Relaxed structures: amorphous Al0.8Sr0.2O1.4 on 4H-SiC

The learned potential PET-MAD made the insulator by melting and quenching. DFT then relaxed each cell, the stacks only partly.

A periodic stack with two interfaces, and hydrogen caps where the channel is cut (Al36C120H24O75Si120Sr9), relaxed in r2SCAN:
384
Lattice="9.2284 5.328 0 -9.2284 5.328 0 0 0 46.4782" pbc="T T T"
Si 9.199 5.335 0.004
Si 3.076 5.351 0.042
Si -1.529 8.04 0.043
Si 1.492 2.679 0.102
Si 4.568 2.681 0.058
Si 6.115 5.318 0.057
C -1.573 4.454 0.528
C -3.093 1.798 0.554
C -0.028 1.783 0.645
C 3.044 1.779 0.632
C -4.611 4.483 0.594
C -0.009 7.094 0.585
C 3.062 7.123 0.624
C -3.093 7.15 0.61
C 1.506 9.776 0.626
C 4.589 4.441 0.675
C 1.532 4.46 0.667
C 7.672 4.468 0.675
Si -3.077 1.784 2.49
Si -0.007 1.775 2.525
Si -4.609 4.448 2.49
Si -1.55 4.441 2.47
Si 1.537 4.447 2.532
Si 4.611 4.436 2.542
Si 7.689 4.444 2.534
Si -6.157 7.099 2.526
Si -3.081 7.111 2.51
Si 0.003 7.099 2.497
Si 3.072 7.107 2.51
Si 1.532 9.767 2.507
C -1.538 0.888 3.142
C 1.538 0.888 3.142
C -6.152 3.552 3.142
C -3.076 3.552 3.142
C 0 3.552 3.142
C 3.076 3.552 3.142
C 6.152 3.552 3.142
C -4.614 6.216 3.142
C -1.538 6.216 3.142
C 1.538 6.216 3.142
C 4.614 6.216 3.142
C 0 8.88 3.142
Si -1.538 0.888 5.036
Si 1.538 0.888 5.036
Si -6.152 3.552 5.036
Si -3.076 3.552 5.036
Si 0 3.552 5.036
Si 3.076 3.552 5.036
Si 6.152 3.552 5.036
Si -4.614 6.216 5.036
Si -1.538 6.216 5.036
Si 1.538 6.216 5.036
Si 4.614 6.216 5.036
Si 0 8.88 5.036
C -3.076 1.776 5.666
C 0 1.776 5.666
C 3.076 1.776 5.666
C -7.69 4.44 5.666
C -4.614 4.44 5.666
C -1.538 4.44 5.666
C 1.538 4.44 5.666
C 4.614 4.44 5.666
C 7.69 4.44 5.666
C -3.076 7.104 5.666
C 0 7.104 5.666
C 3.076 7.104 5.666
Si -3.076 1.776 7.554
Si 0 1.776 7.554
Si 3.076 1.776 7.554
Si -7.69 4.44 7.554
Si -4.614 4.44 7.554
Si -1.538 4.44 7.554
Si 1.538 4.44 7.554
Si 4.614 4.44 7.554
Si 7.69 4.44 7.554
Si -3.076 7.104 7.554
Si 0 7.104 7.554
Si 3.076 7.104 7.554
C 0 0 8.178
C -4.614 2.664 8.178
C -1.538 2.664 8.178
C 1.538 2.664 8.178
C 4.614 2.664 8.178
C -6.152 5.328 8.178
C -3.076 5.328 8.178
C 0 5.328 8.178
C 3.076 5.328 8.178
C 6.152 5.328 8.178
C -1.538 7.992 8.178
C 1.538 7.992 8.178
Si 0 0 10.071
Si -4.614 2.664 10.071
Si -1.538 2.664 10.071
Si 1.538 2.664 10.071
Si 4.614 2.664 10.071
Si -6.152 5.328 10.071
Si -3.076 5.328 10.071
Si 0 5.328 10.071
Si 3.076 5.328 10.071
Si 6.152 5.328 10.071
Si -1.538 7.992 10.071
Si 1.538 7.992 10.071
C -3.076 1.776 10.702
C 0 1.776 10.702
C 3.076 1.776 10.702
C -7.69 4.44 10.702
C -4.614 4.44 10.702
C -1.538 4.44 10.702
C 1.538 4.44 10.702
C 4.614 4.44 10.702
C 7.69 4.44 10.702
C -3.076 7.104 10.702
C 0 7.104 10.702
C 3.076 7.104 10.702
H -3.076 1.776 11.772
H 0 1.776 11.772
H 3.076 1.776 11.772
H -7.69 4.44 11.772
H -4.614 4.44 11.772
H -1.538 4.44 11.772
H 1.538 4.44 11.772
H 4.614 4.44 11.772
H 7.69 4.44 11.772
H -3.076 7.104 11.772
H 0 7.104 11.772
H 3.076 7.104 11.772
H -3.076 1.776 15.632
H 0 1.776 15.632
H 3.076 1.776 15.632
H -7.69 4.44 15.632
H -4.614 4.44 15.632
H -1.538 4.44 15.632
H 1.538 4.44 15.632
H 4.614 4.44 15.632
H 7.69 4.44 15.632
H -3.076 7.104 15.632
H 0 7.104 15.632
H 3.076 7.104 15.632
C -3.076 1.776 16.702
C 0 1.776 16.702
C 3.076 1.776 16.702
C -7.69 4.44 16.702
C -4.614 4.44 16.702
C -1.538 4.44 16.702
C 1.538 4.44 16.702
C 4.614 4.44 16.702
C 7.69 4.44 16.702
C -3.076 7.104 16.702
C 0 7.104 16.702
C 3.076 7.104 16.702
Si 0 0 17.333
Si -4.614 2.664 17.333
Si -1.538 2.664 17.333
Si 1.538 2.664 17.333
Si 4.614 2.664 17.333
Si -6.152 5.328 17.333
Si -3.076 5.328 17.333
Si 0 5.328 17.333
Si 3.076 5.328 17.333
Si 6.152 5.328 17.333
Si -1.538 7.992 17.333
Si 1.538 7.992 17.333
C 0 0 19.227
C -4.614 2.664 19.227
C -1.538 2.664 19.227
C 1.538 2.664 19.227
C 4.614 2.664 19.227
C -6.152 5.328 19.227
C -3.076 5.328 19.227
C 0 5.328 19.227
C 3.076 5.328 19.227
C 6.152 5.328 19.227
C -1.538 7.992 19.227
C 1.538 7.992 19.227
Si -3.076 1.776 19.85
Si 0 1.776 19.85
Si 3.076 1.776 19.85
Si -7.69 4.44 19.85
Si -4.614 4.44 19.85
Si -1.538 4.44 19.85
Si 1.538 4.44 19.85
Si 4.614 4.44 19.85
Si 7.69 4.44 19.85
Si -3.076 7.104 19.85
Si 0 7.104 19.85
Si 3.076 7.104 19.85
C -3.076 1.776 21.738
C 0 1.776 21.738
C 3.076 1.776 21.738
C -7.69 4.44 21.738
C -4.614 4.44 21.738
C -1.538 4.44 21.738
C 1.538 4.44 21.738
C 4.614 4.44 21.738
C 7.69 4.44 21.738
C -3.076 7.104 21.738
C 0 7.104 21.738
C 3.076 7.104 21.738
Si -1.538 0.888 22.369
Si 1.538 0.888 22.369
Si -6.152 3.552 22.369
Si -3.076 3.552 22.369
Si 0 3.552 22.369
Si 3.076 3.552 22.369
Si 6.152 3.552 22.369
Si -4.614 6.216 22.369
Si -1.538 6.216 22.369
Si 1.538 6.216 22.369
Si 4.614 6.216 22.369
Si 0 8.88 22.369
C -1.538 0.888 24.262
C 1.538 0.888 24.262
C -6.152 3.552 24.262
C -3.076 3.552 24.262
C 0 3.552 24.262
C 3.076 3.552 24.262
C 6.152 3.552 24.262
C -4.614 6.216 24.262
C -1.538 6.216 24.262
C 1.538 6.216 24.262
C 4.614 6.216 24.262
C 0 8.88 24.262
Si 0.005 1.773 24.874
Si -4.609 4.431 24.924
Si -1.537 4.442 24.914
Si 1.534 4.442 24.866
Si 4.613 4.436 24.861
Si -6.145 7.087 24.896
Si -3.067 7.098 24.894
Si 0.008 7.1 24.918
Si 3.073 7.1 24.883
Si 6.15 7.101 24.882
Si -1.529 9.77 24.893
Si 1.539 9.766 24.913
C 0.027 1.769 26.741
C 1.538 4.431 26.734
C 4.615 4.421 26.724
C -4.59 4.396 26.842
C -1.53 4.43 26.815
C -6.121 7.055 26.812
C -3.039 7.091 26.765
C 0.041 7.087 26.846
C 3.08 7.069 26.757
C 6.16 7.076 26.788
C -1.503 9.77 26.796
C 1.549 9.755 26.81
Si 1.578 2.664 27.295
Si 3.062 5.281 27.345
Si 6.159 5.29 27.324
Si -1.521 2.641 27.37
Si 4.609 7.922 27.397
Si -4.58 7.97 27.352
Si -1.494 7.981 27.398
Si -9.188 5.344 27.457
Si -6.132 5.262 27.485
Si -3.053 5.334 27.515
Si 0.013 5.299 27.454
Si 1.594 7.988 27.466
O -1.438 2.499 28.995
O 1.529 2.759 28.952
O 3.051 5.186 29.012
O 5.984 5.158 29.011
O -4.455 8.05 28.979
O -1.508 8.133 29.041
O 0.103 0.242 29.09
O -6.084 5.086 29.123
O 0.128 5.237 29.096
O -3.039 5.429 29.114
O 4.472 7.632 29.077
O 1.813 8.065 29.09
Al 0.086 1.889 29.686
Al -2.999 8.774 29.674
Al 4.486 5.948 29.768
Al -5.986 3.501 30.054
Al 1.268 4.266 30.072
Sr -2.093 4.001 30.82
Sr -4.826 6.406 30.799
Sr 0.332 7.489 30.936
O 0.273 2.998 31.01
O -4.498 3.959 31.077
O -3.154 8.322 31.314
O 1.594 5.341 31.421
O 4.75 5.562 31.383
O 2.461 8.529 31.705
Al 4.983 4.047 32.183
O 3.395 3.168 32.296
Al -5.23 3.532 32.616
Al 2.216 4.475 32.799
O -2.06 4.843 33.179
O -5.037 5.058 33.545
O -0.632 7.352 33.487
O 5.938 4.429 33.646
O 4.551 7.551 33.643
O 0.833 4.513 33.948
Al -0.65 5.592 33.887
O 3.367 5.147 33.953
Al 4.937 5.908 34.149
Al -3.416 5.278 34.22
Al -2.092 8.312 34.277
O -3.277 7.026 34.418
Sr 3.621 2.242 34.588
Sr 2.128 7.146 34.749
O -0.579 5.491 35.639
O -1.577 9.117 35.686
O 1.47 2.332 35.756
Al 0.765 4.057 35.891
O -3.328 4.517 35.851
O 4.988 5.988 35.95
O 2.089 5.123 36.546
O 3.05 8.45 36.496
Al -4.837 4.157 36.768
O 4.287 3.235 36.886
Al 3.785 4.892 36.885
Al -1.713 5.114 36.916
Al -7.533 6.283 36.86
O 0.599 10.238 36.952
O -5.67 5.86 37.093
Al -1.146 9.948 37.095
O -0.706 3.551 37.184
Al 5.656 6.769 37.401
O -2.899 6.38 37.532
O 7.378 6.292 37.626
Al -4.481 7.131 37.721
O -3.828 3.126 38.025
Sr 1.183 8.08 38.071
O 1.143 1.718 38.321
Al -0.597 2.166 38.262
O 4.478 5.77 38.34
O -0.658 5.983 38.311
O -1.489 8.876 38.522
Al -1.963 7.196 38.863
O -4.007 7.389 39.492
Al -3.59 3.487 39.799
Al -0.646 5.311 39.947
Al 3.928 6.384 39.906
O 2.671 7.579 39.868
Al 1.21 1.127 39.992
O -1.898 3.966 40.045
O -0.508 1.75 40.066
O -4.894 4.678 40.191
O -7.683 4.793 40.281
O 0.727 4.226 40.353
O 2.627 2.1 40.55
Sr 6.466 4.248 40.649
O -1.317 6.843 40.55
O 5.322 7.256 40.593
Al -5.008 6.474 40.687
Al -6.388 3.752 40.807
O 3.727 4.931 40.874
Al 2.34 3.834 41.052
Al -0.638 3.134 41.23
O -0.823 4.455 42.43
O -4.832 6.367 42.362
O 3.061 8.567 42.448
O 0.037 2.147 42.598
O 7.357 5.386 42.724
O 2.038 3.934 42.768
O -2.948 8.221 42.854
Sr 4.653 6.51 43.091
Sr -0.603 6.747 43.067
Al -0.834 1.123 43.688
Al 0.144 3.669 43.733
Al -3.92 6.919 43.666
Al 6.982 4.107 43.912
Al -6.269 3.662 44.111
Al 2.889 3.603 44.218
O -1.307 2.572 44.738
O -3.141 5.743 44.743
O 4.351 2.688 44.816
O -4.825 2.793 44.821
O 0.092 5.147 44.81
O -6.212 5.246 44.841
O 1.602 8.071 44.81
O 1.471 2.803 44.922
O 3.176 5.201 44.88
O 6.047 5.212 44.903
O 9.053 5.353 44.852
O -1.466 8.198 44.898
Si -1.532 2.664 46.408
Si 0.006 5.308 46.437
Si -3.103 5.412 46.358
Si 1.517 8.005 46.441
Si -4.648 2.709 46.456
Si -6.188 5.332 46.462

A periodic stack with two interfaces, and hydrogen caps where the channel is cut (Al36C120H24O75Si120Sr9), relaxed in r2SCAN:
384
Lattice="9.2284 5.328 0 -9.2284 5.328 0 0 0 45.7996" pbc="T T T"
Si 4.569 2.657 0.036
Si 4.577 7.963 0.011
Si -1.551 2.642 0.086
Si 3.075 5.28 0.073
Si 6.136 5.304 0.068
C -0.012 1.746 0.62
C 3.028 1.764 0.575
C -4.631 4.413 0.601
C -1.56 4.424 0.614
C 1.515 4.42 0.631
C -3.111 7.076 0.636
C -0.032 7.096 0.588
C 6.133 7.096 0.637
C -1.549 9.737 0.633
C 1.525 9.737 0.578
C 4.613 4.416 0.669
C 3.055 7.077 0.661
Si -3.08 1.778 2.531
Si 0.004 1.769 2.517
Si 3.063 1.774 2.489
Si -4.618 4.436 2.498
Si -1.544 4.437 2.518
Si 1.534 4.433 2.515
Si 4.616 4.434 2.54
Si -3.082 7.098 2.518
Si -0.005 7.104 2.501
Si 3.071 7.103 2.529
Si -1.536 9.758 2.519
Si 1.536 9.762 2.49
C -1.538 0.888 3.142
C 1.538 0.888 3.142
C -6.152 3.552 3.142
C -3.076 3.552 3.142
C 0 3.552 3.142
C 3.076 3.552 3.142
C 6.152 3.552 3.142
C -4.614 6.216 3.142
C -1.538 6.216 3.142
C 1.538 6.216 3.142
C 4.614 6.216 3.142
C 0 8.88 3.142
Si -1.538 0.888 5.036
Si 1.538 0.888 5.036
Si -6.152 3.552 5.036
Si -3.076 3.552 5.036
Si 0 3.552 5.036
Si 3.076 3.552 5.036
Si 6.152 3.552 5.036
Si -4.614 6.216 5.036
Si -1.538 6.216 5.036
Si 1.538 6.216 5.036
Si 4.614 6.216 5.036
Si 0 8.88 5.036
C -3.076 1.776 5.666
C 0 1.776 5.666
C 3.076 1.776 5.666
C -7.69 4.44 5.666
C -4.614 4.44 5.666
C -1.538 4.44 5.666
C 1.538 4.44 5.666
C 4.614 4.44 5.666
C 7.69 4.44 5.666
C -3.076 7.104 5.666
C 0 7.104 5.666
C 3.076 7.104 5.666
Si -3.076 1.776 7.554
Si 0 1.776 7.554
Si 3.076 1.776 7.554
Si -7.69 4.44 7.554
Si -4.614 4.44 7.554
Si -1.538 4.44 7.554
Si 1.538 4.44 7.554
Si 4.614 4.44 7.554
Si 7.69 4.44 7.554
Si -3.076 7.104 7.554
Si 0 7.104 7.554
Si 3.076 7.104 7.554
C 0 0 8.178
C -4.614 2.664 8.178
C -1.538 2.664 8.178
C 1.538 2.664 8.178
C 4.614 2.664 8.178
C -6.152 5.328 8.178
C -3.076 5.328 8.178
C 0 5.328 8.178
C 3.076 5.328 8.178
C 6.152 5.328 8.178
C -1.538 7.992 8.178
C 1.538 7.992 8.178
Si 0 0 10.071
Si -4.614 2.664 10.071
Si -1.538 2.664 10.071
Si 1.538 2.664 10.071
Si 4.614 2.664 10.071
Si -6.152 5.328 10.071
Si -3.076 5.328 10.071
Si 0 5.328 10.071
Si 3.076 5.328 10.071
Si 6.152 5.328 10.071
Si -1.538 7.992 10.071
Si 1.538 7.992 10.071
C -3.076 1.776 10.702
C 0 1.776 10.702
C 3.076 1.776 10.702
C -7.69 4.44 10.702
C -4.614 4.44 10.702
C -1.538 4.44 10.702
C 1.538 4.44 10.702
C 4.614 4.44 10.702
C 7.69 4.44 10.702
C -3.076 7.104 10.702
C 0 7.104 10.702
C 3.076 7.104 10.702
H -3.076 1.776 11.772
H 0 1.776 11.772
H 3.076 1.776 11.772
H -7.69 4.44 11.772
H -4.614 4.44 11.772
H -1.538 4.44 11.772
H 1.538 4.44 11.772
H 4.614 4.44 11.772
H 7.69 4.44 11.772
H -3.076 7.104 11.772
H 0 7.104 11.772
H 3.076 7.104 11.772
H -3.076 1.776 15.632
H 0 1.776 15.632
H 3.076 1.776 15.632
H -7.69 4.44 15.632
H -4.614 4.44 15.632
H -1.538 4.44 15.632
H 1.538 4.44 15.632
H 4.614 4.44 15.632
H 7.69 4.44 15.632
H -3.076 7.104 15.632
H 0 7.104 15.632
H 3.076 7.104 15.632
C -3.076 1.776 16.702
C 0 1.776 16.702
C 3.076 1.776 16.702
C -7.69 4.44 16.702
C -4.614 4.44 16.702
C -1.538 4.44 16.702
C 1.538 4.44 16.702
C 4.614 4.44 16.702
C 7.69 4.44 16.702
C -3.076 7.104 16.702
C 0 7.104 16.702
C 3.076 7.104 16.702
Si 0 0 17.333
Si -4.614 2.664 17.333
Si -1.538 2.664 17.333
Si 1.538 2.664 17.333
Si 4.614 2.664 17.333
Si -6.152 5.328 17.333
Si -3.076 5.328 17.333
Si 0 5.328 17.333
Si 3.076 5.328 17.333
Si 6.152 5.328 17.333
Si -1.538 7.992 17.333
Si 1.538 7.992 17.333
C 0 0 19.227
C -4.614 2.664 19.227
C -1.538 2.664 19.227
C 1.538 2.664 19.227
C 4.614 2.664 19.227
C -6.152 5.328 19.227
C -3.076 5.328 19.227
C 0 5.328 19.227
C 3.076 5.328 19.227
C 6.152 5.328 19.227
C -1.538 7.992 19.227
C 1.538 7.992 19.227
Si -3.076 1.776 19.85
Si 0 1.776 19.85
Si 3.076 1.776 19.85
Si -7.69 4.44 19.85
Si -4.614 4.44 19.85
Si -1.538 4.44 19.85
Si 1.538 4.44 19.85
Si 4.614 4.44 19.85
Si 7.69 4.44 19.85
Si -3.076 7.104 19.85
Si 0 7.104 19.85
Si 3.076 7.104 19.85
C -3.076 1.776 21.738
C 0 1.776 21.738
C 3.076 1.776 21.738
C -7.69 4.44 21.738
C -4.614 4.44 21.738
C -1.538 4.44 21.738
C 1.538 4.44 21.738
C 4.614 4.44 21.738
C 7.69 4.44 21.738
C -3.076 7.104 21.738
C 0 7.104 21.738
C 3.076 7.104 21.738
Si -1.538 0.888 22.369
Si 1.538 0.888 22.369
Si -6.152 3.552 22.369
Si -3.076 3.552 22.369
Si 0 3.552 22.369
Si 3.076 3.552 22.369
Si 6.152 3.552 22.369
Si -4.614 6.216 22.369
Si -1.538 6.216 22.369
Si 1.538 6.216 22.369
Si 4.614 6.216 22.369
Si 0 8.88 22.369
C -1.538 0.888 24.262
C 1.538 0.888 24.262
C -6.152 3.552 24.262
C -3.076 3.552 24.262
C 0 3.552 24.262
C 3.076 3.552 24.262
C 6.152 3.552 24.262
C -4.614 6.216 24.262
C -1.538 6.216 24.262
C 1.538 6.216 24.262
C 4.614 6.216 24.262
C 0 8.88 24.262
Si -3.075 1.777 24.911
Si 0.005 1.778 24.881
Si -7.679 4.439 24.874
Si -4.612 4.435 24.926
Si -1.537 4.45 24.893
Si 1.542 4.435 24.892
Si 7.687 4.44 24.886
Si 4.625 4.458 24.917
Si -6.145 7.106 24.899
Si -3.076 7.103 24.874
Si 0.001 7.107 24.88
Si 3.083 7.106 24.904
C -7.647 4.454 26.747
C -3.07 7.117 26.73
C -3.048 1.803 26.797
C 0.025 1.783 26.757
C 3.113 1.798 26.793
C 1.557 4.436 26.78
C -1.522 4.482 26.793
C 4.655 4.505 26.841
C 0.012 7.127 26.752
C 3.093 7.12 26.795
C -1.525 9.771 26.765
C -4.596 4.434 26.861
Si 0.025 10.636 27.304
Si -1.5 2.704 27.362
Si 1.564 2.665 27.416
Si 4.661 2.718 27.376
Si -6.128 5.348 27.424
Si 3.082 5.349 27.415
Si -3.066 5.368 27.422
Si 0.03 5.356 27.376
Si -1.54 7.996 27.368
Si 1.549 8.022 27.368
Si 6.241 5.385 27.506
Si 4.639 7.965 27.513
O 0.114 10.582 28.938
O -1.41 2.769 28.989
O 4.828 2.8 28.995
O 0.161 5.452 29.022
O -1.673 7.938 28.997
O 1.476 7.946 29.017
O 1.587 2.526 29.071
O -6.298 5.423 29.083
O 2.895 5.389 29.064
O -3.062 5.545 29.069
O 6.522 5.54 29.133
O 4.646 7.823 29.124
Al 1.551 6.334 29.698
Al 1.264 0.948 29.807
Al -3.126 7.181 29.83
Al -1.719 1.388 30.005
Sr -1.387 4.705 30.704
Sr 3.334 3.667 30.8
Al -5.549 5.34 30.758
Sr -0.239 8.722 30.772
Al 4.725 7.676 30.885
O -0.228 1.184 30.977
O -4.564 6.768 31.058
O -2.687 2.231 31.27
O -7.124 5.91 31.344
O 1.148 6.577 31.375
O -2.161 7.189 31.423
O -4.972 3.908 31.465
O 3.85 6.324 31.704
Al -3.603 7.348 32.446
Al 0.844 1.239 32.469
O 5.193 3.732 32.579
Al 2.374 6.572 32.647
O 1.574 2.873 32.757
Al -1.971 2.453 32.939
O -1.092 3.984 33.044
O 0.839 10.152 33.44
O -0.656 1.447 33.516
Al 5.596 5.126 33.539
O 5.928 6.911 33.663
Al 0.544 3.939 33.82
O -4.203 6.49 33.814
O 2.626 7.824 33.877
O 1.622 5.511 33.958
O 7.113 4.55 34.496
Al 8.697 5.372 34.516
Al 1.9 9.286 34.572
O 4.45 5.348 34.835
Al -4.356 5.236 34.931
Sr 3.216 3.195 35.008
O -3.726 3.602 35.326
Al 5.108 7.073 35.268
O 0.793 3.309 35.403
O -6.101 4.972 35.44
Al 2.097 6.71 35.384
O 1.067 8.21 35.77
O -8.928 5.362 36.029
Al 6.412 4.565 36.18
O 3.651 7.271 36.317
O 6.396 6.351 36.396
O 5.209 3.376 36.509
O -3.5 5.859 36.451
O 1.853 5.697 36.917
Al -3.453 4.166 36.999
Al 0.27 9.194 37.058
Al -6.289 5.276 37.239
O -1.547 9.36 37.331
Sr 0.076 2.555 37.439
O -5.873 6.95 37.431
Al -4.132 7.256 37.404
Al 3.443 6.257 37.747
O -2.442 3.2 37.933
O -4.924 4.352 37.998
Al 6.409 6.802 38.141
O -7.676 4.655 38.199
O -0.047 7.661 38.239
Al 0.848 6.144 38.355
O 4.935 5.974 38.566
Al -1.564 8.405 38.806
O -3.075 7.399 38.904
O -1.364 1.128 39.01
O -0.017 4.772 39.008
O 2.4 6.505 39.175
Al -4.577 4.411 39.724
Al -7.455 4.752 39.997
O -2.962 4.954 40.318
O -5.853 5.462 40.314
O -1.519 9.271 40.326
Al -1.009 4.86 40.426
O -4.662 2.872 40.471
Al 8.145 5.659 40.487
Al -2.834 6.732 40.542
Al 3.034 7.371 40.555
O 1.788 8.551 40.825
O 0.632 0.386 40.923
O -1.129 6.557 40.922
O -0.697 3.775 41.772
O 7.17 6.2 41.882
O 3.261 6.367 41.943
O -3.711 7.384 41.879
Sr 4.973 4.625 42.306
Sr -0.062 8.317 42.294
Sr -3.266 3.355 42.388
Sr -6.649 6.62 42.395
Al -0.101 3.677 43.386
Al 7.672 6.148 43.516
Al -3.235 7.068 43.537
Al 3.049 6.903 43.563
O -1.461 2.565 44.149
O 1.283 2.762 44.066
O -6.144 5.273 44.111
O 9.072 5.316 44.127
O -3.117 5.404 44.121
O 1.627 7.774 44.139
O -1.773 7.901 44.131
O -0.068 5.208 44.171
O 6.25 5.406 44.23
O 4.473 7.82 44.163
O -4.59 7.997 44.191
O 3.185 5.301 44.255
Si 1.494 2.664 45.74
Si -6.166 5.296 45.698
Si -3.11 5.3 45.786
Si -0.015 5.321 45.792
Si -1.589 7.968 45.786
Si 1.527 7.952 45.783
Si -0.01 10.613 45.785
